Relaxed surfaces of TbRu2Si2 (I4/mmm)

Miller indices refer to the conventional cell with roughly a = 4.2 Å, c = 9.5 Å. A slab's termination, or an adsorbate's site, needn't be the most stable one. Unless it was free, the lattice is the bulk crystal's, which may come from another functional.

A (001) slab with Tb beyond the crystal's formula (6 Ru, 6 Si and 4 Tb atoms), relaxed in r2SCAN:
16
Lattice="4.1665 0 0 0 4.1665 0 0 0 29.6955" pbc="T T F"
Tb 0 0 8.036
Si 2.083 2.083 8.849
Ru 2.083 0 10.047
Ru 0 2.083 10.047
Si 0 0 11.209
Tb 2.083 2.083 12.482
Si 0 0 13.731
Ru 2.083 0 14.848
Ru 0 2.083 14.848
Si 2.083 2.083 15.964
Tb 0 0 17.214
Si 2.083 2.083 18.487
Ru 2.083 0 19.648
Ru 0 2.083 19.648
Si 0 0 20.847
Tb 2.083 2.083 21.66

A (001) slab (12 Ru, 12 Si and 6 Tb atoms), relaxed in r2SCAN:
30
Lattice="5.8923 0 0 0 5.8923 0 0 0 29.6955" pbc="T T F"
Tb 0 0 8.128
Si 2.946 0 8.969
Si 0 2.946 8.969
Ru 1.496 1.496 10.077
Ru 4.397 1.496 10.077
Ru 1.496 4.396 10.077
Ru 4.397 4.396 10.077
Si 0 0 11.195
Si 2.946 2.946 11.249
Tb 0 2.946 12.445
Tb 2.946 0 12.454
Si 0 0 13.725
Si 2.946 2.946 13.747
Ru 1.473 1.473 14.848
Ru 4.419 1.473 14.848
Ru 1.473 4.42 14.848
Ru 4.419 4.42 14.848
Si 0 2.946 15.949
Si 2.946 0 15.97
Tb 0 0 17.242
Tb 2.946 2.946 17.251
Si 0 2.946 18.447
Si 2.946 0 18.501
Ru 1.451 1.496 19.619
Ru 4.442 1.496 19.619
Ru 1.451 4.396 19.619
Ru 4.442 4.396 19.619
Si 0 0 20.726
Si 2.946 2.946 20.727
Tb 2.946 0 21.567

A (001) slab with Si2 beyond the crystal's formula (8 Ru, 10 Si and 4 Tb atoms), relaxed in r2SCAN:
22
Lattice="4.1665 0 0 0 8.333 0 0 0 24.9237" pbc="T T F"
Tb 0 4.166 8.027
Si 0 0 8.648
Si 2.083 2.194 8.855
Si 2.083 6.139 8.855
Ru 2.083 0 9.883
Ru 0 2.067 10.031
Ru 0 6.266 10.031
Ru 2.083 4.166 10.177
Si 0 0 11.246
Si 0 4.166 11.261
Tb 2.083 2.083 12.462
Tb 2.083 6.25 12.462
Si 0 0 13.662
Si 0 4.166 13.678
Ru 2.083 0 14.747
Ru 0 2.099 14.892
Ru 0 6.234 14.892
Ru 2.083 4.166 15.041
Si 2.083 1.972 16.069
Si 2.083 6.361 16.069
Si 0 4.166 16.276
Tb 0 0 16.897
